Relaxed structures: P-62m Pd2Si(10-10) on Fm-3m LaMg3(100)

5 cells of Pd2Si(10-10) on 4 of LaMg3(100), with [1-213] along [001]; the film is strained by +3.3% and −4.3% in the plane and +1.0% along its normal. The learned potential PET-MAD placed the film on the substrate, for up to three pairs of terminations. DFT then relaxed up to 6 Å on each side of the interface, with the rest of the substrate held and the rest of the film rigid, and the same atoms of each slab alone.

The interface (16 La, 48 Mg, 90 Pd and 45 Si atoms), relaxed in r2SCAN+rVV10:
199
Lattice="5.2818 5.2818 0 -10.5636 10.5636 0 0 0 44.8" pbc="T T F"
Mg -0.004 2.636 7.268
Mg -2.638 5.278 7.267
Mg 2.643 5.278 7.267
Mg -5.285 7.918 7.268
Mg -0.004 7.918 7.268
Mg -7.92 10.56 7.267
Mg -2.638 10.56 7.267
Mg -5.285 13.199 7.268
La -2.641 2.641 9.238
La 2.641 2.641 9.238
Mg 0 5.276 9.21
La -7.923 7.923 9.238
La -2.641 7.923 9.238
Mg -5.282 10.558 9.21
Mg 0 10.558 9.21
Mg -5.282 15.84 9.21
Mg 0.003 2.641 11.079
Mg -2.636 5.283 11.078
Mg 2.645 5.283 11.078
Mg -5.278 7.922 11.079
Mg 0.003 7.922 11.079
Mg -7.918 10.565 11.078
Mg -2.636 10.565 11.078
Mg -5.278 13.204 11.079
La 0 0 12.895
Mg -2.641 2.641 12.895
Mg 2.641 2.641 12.895
La -5.282 5.282 12.895
La 0 5.282 12.895
Mg -7.923 7.923 12.895
Mg -2.641 7.923 12.895
La -5.282 10.564 12.895
Mg 0 2.641 14.763
Mg -2.641 5.282 14.763
Mg 2.641 5.282 14.763
Mg -5.282 7.923 14.763
Mg 0 7.923 14.763
Mg -7.923 10.564 14.763
Mg -2.641 10.564 14.763
Mg -5.282 13.204 14.763
Mg -0.005 5.264 16.54
La -2.654 2.664 16.559
La -2.662 7.912 16.63
Mg -5.29 10.601 16.602
La -7.902 13.181 16.631
Mg -5.251 15.81 16.589
Mg -5.306 5.334 16.697
La -7.883 7.958 16.701
Mg -0.035 2.619 18.276
Mg 2.662 5.31 18.269
Mg 0.005 7.854 18.367
Mg -2.56 5.223 18.494
Mg -7.901 10.593 18.568
Mg -2.844 10.568 18.555
Mg -5.315 13.257 18.643
Mg -5.181 8.234 18.774
Mg 2.424 8.017 20.072
Mg -2.343 7.559 20.222
Mg 2.549 2.658 20.258
Mg -7.921 7.968 20.264
La 0.222 5.025 20.424
La -0.182 0.237 20.484
La -5.285 5.342 20.548
La -5.535 10.885 21.123
Pd -2.786 10.273 21.182
Pd -2.719 4.838 21.852
Pd -6.047 13.663 22.047
Pd -4.178 7.976 22.072
Pd -1.848 1.916 22.255
Si 0.55 2.587 22.415
Pd 0.643 8.03 22.422
Pd -8.224 11.485 22.492
Si -9.121 9.233 22.578
Si -0.984 6.265 22.651
Si -1.824 8.642 22.702
Si -2.79 12.052 22.71
Pd 2.213 4.598 22.823
Pd -6.689 8.824 22.829
Pd -5.142 5.619 23.353
Pd -1.03 3.824 23.931
Pd 4.927 5.48 23.928
Pd -3.467 9.94 24.044
Si -3.505 4.058 24.244
Pd -2.649 6.6 24.225
Pd -4.616 12.734 24.176
Si -6.88 13.852 24.341
Si 2.642 6.528 24.372
Si -4.885 7.812 24.418
Si -5.944 10.646 24.452
Pd 1.391 2.573 24.703
Pd 0.322 6.016 24.657
Pd -0.789 8.825 24.821
Pd -8.285 9.914 24.815
Pd -1.849 12.162 24.863
Pd -1.174 1.838 26.194
Si 0.049 3.987 26.201
Pd -7.056 12.106 26.241
Pd 2.432 4.798 26.258
Pd -2.226 4.858 26.274
Si -1.176 7.033 26.349
Pd 1.426 7.926 26.338
Pd -3.36 8.2 26.302
Si -2.095 10.26 26.29
Si -9.585 11.313 26.263
Pd -5.479 14.447 26.275
Pd -4.891 5.825 26.369
Pd -6.045 8.981 26.359
Pd -4.373 11.198 26.361
Si -3.29 13.386 26.369
Pd 1.352 2.616 27.793
Pd 0.296 5.786 27.793
Pd -0.76 8.955 27.793
Pd -8.155 10.011 27.793
Pd -1.817 12.124 27.793
Si -3.732 4.442 28.168
Si 2.606 6.555 28.168
Si -4.789 7.611 28.168
Si -5.845 10.78 28.168
Si -6.902 13.949 28.168
Pd -0.194 0.342 28.504
Pd -1.251 3.511 28.504
Pd -2.307 6.68 28.504
Pd -3.364 9.849 28.504
Pd -4.42 13.018 28.504
Pd 1.916 4.567 29.721
Pd -5.479 5.623 29.721
Pd 0.859 7.736 29.721
Pd -6.535 8.792 29.721
Pd -7.591 11.961 29.721
Si 0.494 2.329 30.056
Si -0.562 5.498 30.056
Si -1.618 8.667 30.056
Si -9.013 9.723 30.056
Si -2.675 11.836 30.056
Pd -2.874 4.729 30.427
Pd 3.464 6.842 30.427
Pd -3.93 7.898 30.427
Pd -4.987 11.068 30.427
Pd -6.043 14.237 30.427
Pd 0.353 0.513 31.939
Pd 1.966 2.817 31.941
Pd -0.704 3.682 31.939
Si 3.131 4.969 31.939
Si -4.263 6.025 31.939
Pd 0.909 5.986 31.941
Pd -1.76 6.851 31.939
Pd -6.485 7.042 31.941
Si 2.075 8.138 31.939
Si -5.32 9.194 31.939
Pd -0.147 9.155 31.941
Pd -2.817 10.02 31.939
Pd -7.542 10.211 31.941
Si -6.376 12.363 31.939
Pd -3.873 13.19 31.939
Pd -2.876 4.724 33.446
Pd 3.462 6.837 33.446
Pd -3.933 7.893 33.446
Pd -4.989 11.062 33.446
Pd -6.045 14.231 33.446
Si 0.502 2.328 33.794
Si -0.555 5.497 33.794
Si -1.611 8.666 33.794
Si -9.006 9.722 33.794
Si -2.668 11.835 33.794
Pd 1.932 4.566 34.139
Pd -5.462 5.622 34.139
Pd 0.876 7.735 34.139
Pd -6.519 8.791 34.139
Pd -7.575 11.96 34.139
Pd -0.148 0.351 35.313
Pd -1.205 3.52 35.313
Pd -2.261 6.689 35.313
Pd -3.317 9.858 35.313
Pd -4.374 13.027 35.313
Si -3.662 4.464 35.726
Si 2.676 6.577 35.726
Si -4.718 7.633 35.726
Si -5.775 10.802 35.726
Si -6.831 13.971 35.726
Pd 1.369 2.617 36.042
Pd 0.312 5.786 36.042
Pd -0.744 8.955 36.042
Pd -8.139 10.012 36.042
Pd -1.8 12.124 36.042
Pd 2.542 4.77 37.305
Pd -4.853 5.827 37.305
Pd 1.485 7.939 37.305
Pd -5.909 8.996 37.305
Pd -6.965 12.165 37.305
Si 0.074 3.945 37.538
Si -0.983 7.114 37.538
Si -2.039 10.283 37.538
Si -9.433 11.339 37.538
Si -3.095 13.452 37.538
Pd -1.026 1.819 37.57
Pd -2.082 4.988 37.57
Pd -3.138 8.157 37.57
Pd -4.195 11.326 37.57
Pd -5.251 14.495 37.57

The strained slab of P-62m Pd2Si(10-10) alone (90 Pd and 45 Si atoms), relaxed in r2SCAN+rVV10:
135
Lattice="5.2818 5.2818 0 -10.5636 10.5636 0 0 0 28.8" pbc="T T F"
Pd -0.976 1.838 6.701
Pd -2.011 5.021 6.706
Pd -3.129 8.13 6.703
Pd -3.919 11.416 6.695
Pd -5.226 14.543 6.695
Si 0.065 3.93 7.099
Si -1.004 7.128 7.091
Si -1.975 10.156 7.104
Si -9.451 11.345 7.091
Si -3.108 13.577 7.113
Pd 2.33 4.699 7.386
Pd -5.034 5.725 7.381
Pd 1.254 7.898 7.397
Pd -6.121 8.979 7.394
Pd -7.192 12.101 7.4
Pd -1.557 3.409 8.817
Pd 4.784 5.533 8.826
Pd -2.595 6.58 8.833
Pd -3.673 9.755 8.798
Pd -4.733 12.915 8.794
Si -3.749 4.438 8.914
Si 2.58 6.551 8.873
Si -4.804 7.604 8.857
Si -5.873 10.786 8.91
Si -6.924 13.949 8.89
Pd 0.21 5.752 9.038
Pd -1.898 12.094 9.012
Pd 1.259 2.59 9.055
Pd -0.852 8.934 9.079
Pd -8.249 9.983 9.072
Pd 2.379 4.735 10.695
Pd -5.019 5.807 10.696
Pd 1.322 7.893 10.706
Pd -6.071 8.949 10.69
Pd -7.131 12.132 10.71
Si -0.036 3.925 10.776
Si -1.096 7.084 10.787
Si -2.153 10.272 10.773
Si -9.553 11.319 10.79
Si -3.199 13.421 10.768
Pd -1.237 1.768 10.907
Pd -2.292 4.926 10.91
Pd -3.347 8.114 10.901
Pd -4.4 11.275 10.897
Pd -5.454 14.435 10.901
Pd 1.352 2.625 12.319
Pd 0.296 5.794 12.319
Pd -0.76 8.963 12.319
Pd -8.155 10.02 12.319
Pd -1.817 12.132 12.319
Si -3.732 4.451 12.694
Si 2.606 6.564 12.694
Si -4.789 7.62 12.694
Si -5.845 10.789 12.694
Si -6.902 13.958 12.694
Pd -0.194 0.35 13.029
Pd -1.251 3.52 13.029
Pd -2.307 6.689 13.029
Pd -3.363 9.858 13.029
Pd -4.42 13.027 13.029
Pd 1.916 4.576 14.247
Pd -5.479 5.632 14.247
Pd 0.86 7.745 14.247
Pd -6.535 8.801 14.247
Pd -7.591 11.97 14.247
Si 0.495 2.338 14.582
Si -0.562 5.507 14.582
Si -1.618 8.676 14.582
Si -9.013 9.732 14.582
Si -2.675 11.845 14.582
Pd -2.874 4.738 14.953
Pd 3.464 6.851 14.953
Pd -3.93 7.907 14.953
Pd -4.987 11.076 14.953
Pd -6.043 14.245 14.953
Pd 0.353 0.522 16.465
Pd 1.966 2.825 16.467
Pd -0.704 3.691 16.465
Si 3.131 4.978 16.465
Si -4.263 6.034 16.465
Pd 0.909 5.994 16.467
Pd -1.76 6.86 16.465
Pd -6.485 7.051 16.467
Si 2.075 8.147 16.465
Si -5.32 9.203 16.465
Pd -0.147 9.164 16.467
Pd -2.816 10.029 16.465
Pd -7.542 10.22 16.467
Si -6.376 12.372 16.465
Pd -3.873 13.198 16.465
Pd -2.876 4.733 17.972
Pd 3.462 6.846 17.972
Pd -3.933 7.902 17.972
Pd -4.989 11.071 17.972
Pd -6.045 14.24 17.972
Si 0.502 2.337 18.32
Si -0.555 5.506 18.32
Si -1.611 8.675 18.32
Si -9.005 9.731 18.32
Si -2.667 11.844 18.32
Pd 1.932 4.575 18.665
Pd -5.462 5.631 18.665
Pd 0.876 7.744 18.665
Pd -6.519 8.8 18.665
Pd -7.575 11.969 18.665
Pd -0.148 0.36 19.839
Pd -1.205 3.529 19.839
Pd -2.261 6.698 19.839
Pd -3.317 9.867 19.839
Pd -4.374 13.036 19.839
Si -3.662 4.473 20.252
Si 2.676 6.585 20.252
Si -4.718 7.642 20.252
Si -5.775 10.811 20.252
Si -6.831 13.98 20.252
Pd 1.369 2.626 20.568
Pd 0.312 5.795 20.568
Pd -0.744 8.964 20.568
Pd -8.139 10.02 20.568
Pd -1.8 12.133 20.568
Pd 2.542 4.779 21.831
Pd -4.853 5.835 21.831
Pd 1.486 7.948 21.831
Pd -5.909 9.005 21.831
Pd -6.965 12.174 21.831
Pd -1.025 1.828 22.096
Si 0.074 3.954 22.064
Pd -2.082 4.997 22.096
Si -0.982 7.123 22.064
Pd -3.138 8.166 22.096
Si -2.039 10.292 22.064
Si -9.433 11.348 22.064
Pd -4.195 11.335 22.096
Si -3.095 13.461 22.064
Pd -5.251 14.504 22.096

The interface (16 La, 48 Mg, 90 Pd and 45 Si atoms), relaxed in r2SCAN+rVV10:
199
Lattice="5.2818 5.2818 0 -10.5636 10.5636 0 0 0 44.8" pbc="T T F"
Mg -2.638 5.278 7.149
Mg 2.643 5.278 7.149
Mg -7.92 10.56 7.149
Mg -2.638 10.56 7.149
Mg -0.004 2.636 7.15
Mg -5.285 7.918 7.15
Mg -0.004 7.918 7.15
Mg -5.285 13.199 7.15
La -2.641 2.641 9.119
La 2.641 2.641 9.119
Mg 0 5.276 9.092
La -7.923 7.923 9.119
La -2.641 7.923 9.119
Mg -5.282 10.558 9.092
Mg 0 10.558 9.092
Mg -5.282 15.84 9.092
Mg 0.003 2.641 10.96
Mg -2.636 5.283 10.96
Mg 2.645 5.283 10.96
Mg -5.278 7.922 10.96
Mg 0.003 7.922 10.96
Mg -7.918 10.565 10.96
Mg -2.636 10.565 10.96
Mg -5.278 13.204 10.96
La 0 0 12.777
Mg -2.641 2.641 12.777
Mg 2.641 2.641 12.777
La -5.282 5.282 12.777
La 0 5.282 12.777
Mg -7.923 7.923 12.777
Mg -2.641 7.923 12.777
La -5.282 10.564 12.777
Mg 0 2.641 14.644
Mg -2.641 5.282 14.644
Mg 2.641 5.282 14.644
Mg -5.282 7.923 14.644
Mg 0 7.923 14.644
Mg -7.923 10.564 14.644
Mg -2.641 10.564 14.644
Mg -5.282 13.204 14.644
Mg -5.191 5.244 16.31
Mg -5.292 10.576 16.434
Mg 0.02 0.025 16.472
Mg 0.01 5.246 16.547
La -2.649 7.882 16.473
La 2.646 7.916 16.516
La 2.621 2.628 16.597
La -2.712 13.273 16.614
Mg -2.243 10.525 18.073
Mg -5.294 7.625 18.259
Mg -0.017 7.988 18.256
Mg -2.79 5.281 18.362
Mg -0.088 2.456 18.533
Mg 2.823 5.312 18.462
Mg -5.351 13.498 18.633
Mg -8.04 10.624 18.674
La -4.814 10.455 19.841
Mg 2.557 7.93 20.038
Mg -2.597 7.794 20.092
Mg 2.363 2.885 20.215
La -0.111 5.379 20.303
Mg -7.764 8.015 20.4
La -0.124 10.419 20.556
La -10.511 10.513 21.22
Pd -7.131 11.249 21.178
Pd -1.07 3 22.115
Pd -2.603 5.92 22.087
Pd -3.185 9.456 22.115
Pd -4.453 12.351 22.184
Si -4.542 7.458 22.398
Si -3.418 3.701 22.533
Si 2.679 6.319 22.516
Si -6.653 13.288 22.53
Pd -0.43 8.127 22.573
Si -5.572 10.08 22.719
Pd -1.586 11.892 22.687
Pd 1.562 2.135 22.797
Pd -7.919 9.327 22.883
Pd 0.481 5.347 22.952
Si -1.696 9.787 24.036
Pd -4.677 5.31 24.125
Pd 2.735 4.288 24.181
Pd -0.865 1.197 24.285
Si 0.202 3.373 24.327
Pd -2.999 7.674 24.327
Si -9.19 10.833 24.308
Pd -5.159 14.047 24.328
Pd -1.975 4.441 24.391
Si -0.876 6.61 24.416
Pd -6.757 11.622 24.406
Si -3.033 12.849 24.395
Pd 1.683 7.404 24.508
Pd -5.7 8.426 24.528
Pd -4.021 10.673 24.456
Pd 1.659 2.16 25.822
Pd -0.493 8.54 25.793
Pd -1.524 11.523 25.79
Pd 0.584 5.225 25.862
Pd -7.896 9.49 25.852
Si -3.482 4.002 26.235
Si 2.935 5.961 26.209
Si -4.476 7.022 26.209
Si -6.628 13.534 26.202
Si -5.575 10.248 26.276
Pd -0.948 2.962 26.562
Pd -2.004 6.215 26.572
Pd -10.43 10.447 26.579
Pd -4.135 12.51 26.567
Pd -3.009 9.325 26.651
Pd 2.188 4.051 27.762
Pd 1.131 7.22 27.762
Pd -6.263 8.277 27.762
Pd 0.075 10.389 27.762
Pd -7.32 11.446 27.762
Si 0.766 1.813 28.096
Si -0.29 4.982 28.096
Si -1.347 8.151 28.096
Si -8.741 9.208 28.096
Si -2.403 11.321 28.096
Pd -2.602 4.214 28.468
Pd 3.736 6.327 28.468
Pd -3.659 7.383 28.468
Pd -4.715 10.552 28.468
Pd -5.771 13.721 28.468
Pd 2.237 2.301 29.982
Pd -0.432 3.167 29.98
Si 3.403 4.453 29.98
Si -3.992 5.51 29.98
Pd 1.181 5.47 29.982
Pd -1.488 6.336 29.98
Pd -6.213 6.527 29.982
Si 2.347 7.622 29.98
Pd 0.125 8.639 29.982
Si -5.048 8.679 29.98
Pd -2.545 9.505 29.98
Pd -7.27 9.696 29.982
Pd -9.939 10.561 29.98
Si -6.104 11.848 29.98
Pd -3.601 12.674 29.98
Pd -2.601 4.214 31.491
Pd 3.737 6.326 31.491
Pd -3.658 7.383 31.491
Pd -4.714 10.552 31.491
Pd -5.77 13.721 31.491
Si 0.765 1.814 31.867
Si -0.292 4.983 31.867
Si -1.348 8.152 31.867
Si -8.743 9.208 31.867
Si -2.404 11.321 31.867
Pd 2.19 4.052 32.202
Pd 1.134 7.221 32.202
Pd -6.261 8.277 32.202
Pd 0.077 10.39 32.202
Pd -7.317 11.446 32.202
Pd -0.915 3.015 33.337
Pd -1.971 6.184 33.337
Pd -3.027 9.353 33.337
Pd -4.084 12.522 33.337
Pd -5.14 15.691 33.337
Si -3.471 3.925 33.718
Si 2.867 6.038 33.718
Si -4.527 7.094 33.718
Si -5.584 10.263 33.718
Si -6.64 13.432 33.718
Pd 1.628 2.103 34.131
Pd 0.572 5.272 34.131
Pd -0.485 8.441 34.131
Pd -7.879 9.498 34.131
Pd -1.541 11.611 34.131
Pd -0.875 1.268 35.498
Pd -1.932 4.437 35.498
Pd -2.988 7.606 35.498
Pd -4.045 10.776 35.498
Pd -5.101 13.945 35.498
Pd 2.717 4.227 35.629
Pd -4.678 5.283 35.629
Pd 1.66 7.396 35.629
Pd -5.734 8.452 35.629
Pd -6.791 11.621 35.629
Si 0.273 3.412 35.716
Si -0.783 6.581 35.716
Si -1.84 9.75 35.716
Si -9.234 10.806 35.716
Si -2.896 12.919 35.716
Pd 1.619 2.102 37.205
Pd 0.562 5.271 37.205
Pd -0.494 8.44 37.205
Pd -7.888 9.496 37.205
Pd -1.55 11.609 37.205
Si -3.462 3.926 37.378
Si 2.876 6.039 37.378
Si -4.519 7.095 37.378
Si -5.575 10.264 37.378
Si -6.631 13.433 37.378
Pd -1.319 2.88 37.686
Pd -2.376 6.049 37.686
Pd -3.432 9.218 37.686
Pd -4.488 12.387 37.686
Pd -5.545 15.556 37.686

The strained slab of P-62m Pd2Si(10-10) alone (90 Pd and 45 Si atoms), relaxed in r2SCAN+rVV10:
135
Lattice="5.2818 5.2818 0 -10.5636 10.5636 0 0 0 28.8" pbc="T T F"
Pd -1.217 2.925 6.703
Pd -3.329 9.27 6.676
Pd 4.906 4.999 6.764
Pd -2.491 6.002 6.798
Pd -4.557 12.284 6.788
Si 2.811 6.188 7.035
Si -4.577 7.258 7.032
Si -6.652 13.409 7.039
Si -3.421 3.775 7.054
Si -5.555 10.094 7.056
Pd 1.615 2.066 7.215
Pd 0.519 5.346 7.244
Pd -0.457 8.312 7.229
Pd -1.59 11.704 7.209
Pd -7.896 9.394 7.271
Pd -4.668 5.295 8.626
Si -1.808 9.756 8.604
Si 0.29 3.415 8.68
Pd 2.711 4.259 8.722
Si -9.291 10.782 8.671
Pd -6.768 11.581 8.739
Si -0.883 6.544 8.76
Si -2.968 12.854 8.772
Pd -0.916 1.302 8.92
Pd -1.956 4.367 8.941
Pd 1.655 7.383 8.946
Pd -3.046 7.659 8.911
Pd -4.061 10.676 8.944
Pd -5.142 13.926 8.916
Pd -5.761 8.434 8.953
Pd 1.663 2.083 10.243
Pd 0.568 5.238 10.282
Pd -0.502 8.478 10.257
Pd -7.922 9.512 10.284
Pd -1.515 11.532 10.266
Si -3.498 3.946 10.717
Si 2.879 6.006 10.717
Si -4.519 7.058 10.711
Si -5.612 10.274 10.726
Si -6.648 13.429 10.698
Pd -0.84 3.006 11.124
Pd -1.978 6.187 11.053
Pd -2.982 9.347 11.139
Pd -4.056 12.498 11.071
Pd -5.151 15.703 11.067
Pd 2.176 4.035 12.224
Pd 1.12 7.204 12.224
Pd -6.275 8.261 12.224
Pd 0.063 10.373 12.224
Pd -7.331 11.43 12.224
Si 0.755 1.797 12.558
Si -0.302 4.966 12.558
Si -1.358 8.135 12.558
Si -8.753 9.192 12.558
Si -2.414 11.304 12.558
Pd -2.614 4.198 12.93
Pd 3.724 6.31 12.93
Pd -3.67 7.367 12.93
Pd -4.726 10.536 12.93
Pd -5.783 13.705 12.93
Pd 2.226 2.285 14.444
Pd -0.444 3.151 14.441
Si 3.391 4.437 14.442
Si -4.003 5.494 14.442
Pd 1.169 5.454 14.444
Pd -1.5 6.32 14.441
Pd -6.225 6.51 14.444
Si 2.335 7.606 14.442
Pd 0.113 8.623 14.444
Si -5.059 8.663 14.442
Pd -2.556 9.489 14.441
Pd -7.281 9.679 14.444
Pd -9.951 10.545 14.441
Si -6.116 11.832 14.442
Pd -3.613 12.658 14.441
Pd -2.613 4.197 15.953
Pd 3.725 6.31 15.953
Pd -3.669 7.367 15.953
Pd -4.726 10.536 15.953
Pd -5.782 13.705 15.953
Si 0.753 1.798 16.329
Si -0.303 4.967 16.329
Si -1.36 8.136 16.329
Si -8.754 9.192 16.329
Si -2.416 11.305 16.329
Pd 2.178 4.035 16.664
Pd 1.122 7.205 16.664
Pd -6.272 8.261 16.664
Pd 0.066 10.374 16.664
Pd -7.329 11.43 16.664
Pd -0.926 2.999 17.799
Pd -1.983 6.168 17.799
Pd -3.039 9.337 17.799
Pd -4.095 12.506 17.799
Pd -5.152 15.675 17.799
Si -3.483 3.909 18.18
Si 2.856 6.022 18.18
Si -4.539 7.078 18.18
Si -5.595 10.247 18.18
Si -6.652 13.416 18.18
Pd 1.616 2.087 18.593
Pd 0.56 5.256 18.593
Pd -0.496 8.425 18.593
Pd -7.891 9.482 18.593
Pd -1.553 11.594 18.593
Pd -0.887 1.252 19.96
Pd -1.943 4.421 19.96
Pd -3 7.59 19.96
Pd -4.056 10.759 19.96
Pd -5.112 13.928 19.96
Pd 2.705 4.211 20.091
Pd -4.689 5.267 20.091
Pd 1.649 7.38 20.091
Pd -5.746 8.436 20.091
Pd -6.802 11.605 20.091
Si 0.261 3.396 20.178
Si -0.795 6.565 20.178
Si -1.851 9.734 20.178
Si -9.246 10.79 20.178
Si -2.908 12.903 20.178
Pd 1.607 2.085 21.667
Pd 0.551 5.254 21.667
Pd -0.505 8.424 21.667
Pd -7.9 9.48 21.667
Pd -1.562 11.593 21.667
Si -3.474 3.91 21.84
Si 2.864 6.022 21.84
Si -4.53 7.079 21.84
Si -5.586 10.248 21.84
Si -6.643 13.417 21.84
Pd -1.331 2.864 22.148
Pd -2.387 6.033 22.148
Pd -3.444 9.202 22.148
Pd -4.5 12.371 22.148
Pd -5.556 15.54 22.148

The interface (16 La, 48 Mg, 90 Pd and 45 Si atoms), relaxed in r2SCAN+rVV10:
199
Lattice="5.2818 5.2818 0 -10.5636 10.5636 0 0 0 43.2" pbc="T T F"
La -5.276 5.279 6.557
La 0.006 5.279 6.557
La -10.557 10.561 6.557
La -5.276 10.561 6.557
Mg 2.638 2.638 6.828
Mg -2.644 7.92 6.828
Mg 2.637 7.92 6.828
Mg -2.644 13.201 6.828
Mg -0.003 2.638 8.484
Mg -2.63 5.282 8.485
Mg 2.652 5.282 8.485
Mg -5.285 7.92 8.484
Mg -0.003 7.92 8.484
Mg -7.911 10.564 8.485
Mg -2.63 10.564 8.485
Mg -5.285 13.202 8.484
Mg -5.278 5.279 10.307
Mg 0.004 5.279 10.307
Mg -10.56 10.561 10.307
Mg -5.278 10.561 10.307
La 2.636 2.643 10.357
La -2.646 7.924 10.357
La 2.636 7.924 10.357
La -2.646 13.206 10.357
Mg 0 2.641 12.163
Mg -2.641 5.282 12.163
Mg 2.641 5.282 12.163
Mg -5.282 7.923 12.163
Mg 0 7.923 12.163
Mg -7.923 10.564 12.163
Mg -2.641 10.564 12.163
Mg -5.282 13.204 12.163
La 0 0 14.031
Mg -2.641 2.641 14.031
Mg 2.641 2.641 14.031
La -5.282 5.282 14.031
La 0 5.282 14.031
Mg -7.923 7.923 14.031
Mg -2.641 7.923 14.031
La -5.282 10.564 14.031
Mg 0.056 2.658 15.749
Mg -2.643 5.363 15.766
Mg 0.082 7.893 15.818
Mg 2.617 5.27 15.925
Mg -5.558 7.962 16.132
Mg -7.867 10.355 16.148
Mg -2.705 10.954 16.116
Mg -5.196 13.11 16.236
La -2.614 8.035 17.417
La -2.547 2.849 17.547
Mg -0.012 5.244 17.471
Mg 5.184 5.333 17.461
Mg 0.021 10.42 17.611
La 2.412 2.596 17.909
Mg -5.216 10.628 18.695
La -7.844 7.935 18.787
Mg 2.803 5.717 19.392
Mg -0.024 7.545 19.351
Mg -4.7 7.264 19.502
Mg -2.423 5.441 19.564
Mg -5.715 13.679 19.705
Mg -0.174 3.378 20.008
Mg -9.178 10.772 19.967
Mg -2.058 9.946 20.075
Pd 2.157 7.832 21.01
Pd -5.177 9.109 21.049
Pd -6.667 11.606 21.015
Pd -4.502 5.382 21.26
Pd 2.906 4.292 21.377
Pd -2.417 7.644 21.437
Si 0.872 5.687 21.517
Si -6.563 6.9 21.478
Pd -3.678 11.508 21.482
Si 1.882 2.216 21.562
Si -7.508 9.428 21.627
Pd -0.457 1.306 21.681
Si -0.149 8.511 21.746
Pd -1.414 4.878 21.865
Pd -4.595 14.205 21.899
Si -3.739 9.353 22.994
Pd -1.426 10.14 23.095
Si -1.634 2.885 23.199
Si -2.891 6.078 23.342
Pd -4.992 7.246 23.298
Pd 0.767 3.658 23.378
Si 4.463 4.897 23.352
Pd 2.349 6.135 23.377
Pd -6.06 10.189 23.444
Pd -8.791 11.046 23.372
Si -4.888 12.292 23.413
Pd -7.076 13.224 23.448
Pd -0.365 6.881 23.508
Pd -7.731 7.892 23.543
Pd 1.39 9.111 23.485
Pd -2.523 8.034 24.744
Pd -0.386 1.531 24.811
Pd -1.433 4.701 24.83
Pd -3.483 10.958 24.819
Pd -4.647 14.251 24.861
Si 1.92 2.271 25.244
Si 0.877 5.485 25.244
Si -6.465 6.532 25.224
Si -0.212 8.696 25.264
Si -7.596 9.752 25.268
Pd 3.31 4.562 25.545
Pd -4.015 5.698 25.552
Pd -5.035 8.787 25.649
Pd 2.417 7.745 25.68
Pd -6.028 11.94 25.659
Pd 0.175 3.497 26.772
Pd -0.881 6.666 26.772
Pd -1.937 9.835 26.772
Pd -9.332 10.891 26.772
Pd -2.994 13.004 26.772
Si -1.246 1.259 27.107
Si -2.302 4.428 27.107
Si -3.359 7.597 27.107
Si -4.415 10.766 27.107
Si -5.471 13.935 27.107
Pd 1.724 5.772 27.478
Pd -5.671 6.828 27.478
Pd 0.667 8.941 27.478
Pd -6.727 9.997 27.478
Pd -7.783 13.166 27.478
Pd 0.225 1.747 28.992
Pd -2.444 2.612 28.99
Si 1.391 3.899 28.991
Pd 3.894 4.725 28.99
Pd -0.831 4.916 28.992
Pd -3.501 5.781 28.99
Si 0.334 7.068 28.991
Si -7.06 8.124 28.991
Pd -1.887 8.085 28.992
Pd -4.557 8.95 28.99
Si -0.722 10.237 28.991
Si -8.116 11.293 28.991
Pd -2.944 11.254 28.992
Pd -5.613 12.119 28.99
Pd -4 14.423 28.992
Pd 1.725 5.772 30.502
Pd -5.67 6.828 30.502
Pd 0.668 8.941 30.502
Pd -6.726 9.997 30.502
Pd -7.782 13.166 30.502
Si -1.247 1.259 30.877
Si -2.304 4.428 30.877
Si -3.36 7.597 30.877
Si -4.417 10.766 30.877
Si -5.473 13.935 30.877
Pd 0.178 3.497 31.212
Pd -0.878 6.666 31.212
Pd -1.935 9.835 31.212
Pd -9.329 10.892 31.212
Pd -2.991 13.004 31.212
Pd 3.412 4.573 32.347
Pd -3.983 5.629 32.347
Pd 2.355 7.742 32.347
Pd -5.039 8.799 32.347
Pd -6.096 11.968 32.347
Si 1.911 2.314 32.729
Si 0.855 5.483 32.729
Si -6.539 6.54 32.729
Si -0.201 8.652 32.729
Si -7.596 9.709 32.729
Pd -0.384 1.549 33.142
Pd -1.44 4.718 33.142
Pd -2.497 7.887 33.142
Pd -3.553 11.056 33.142
Pd -4.609 14.225 33.142
Pd 2.394 5.996 34.509
Pd -5 7.052 34.509
Pd 1.338 9.165 34.509
Pd -6.056 10.221 34.509
Pd -7.113 13.39 34.509
Pd 0.705 3.672 34.639
Pd -0.352 6.841 34.639
Pd -7.746 7.898 34.639
Pd -1.408 10.01 34.639
Pd -8.803 11.067 34.639
Si -1.739 2.857 34.726
Si 4.599 4.97 34.726
Si -2.795 6.027 34.726
Si -3.852 9.196 34.726
Si -4.908 12.365 34.726
Pd -0.393 1.547 36.215
Pd -1.45 4.716 36.215
Pd -2.506 7.885 36.215
Pd -3.562 11.054 36.215
Pd -4.619 14.223 36.215
Si 1.92 2.315 36.388
Si 0.864 5.484 36.388
Si -6.531 6.54 36.388
Si -0.193 8.653 36.388
Si -7.587 9.71 36.388
Pd 3.007 4.438 36.696
Pd -4.388 5.494 36.696
Pd 1.95 7.607 36.696
Pd -5.444 8.663 36.696
Pd -6.5 11.832 36.696
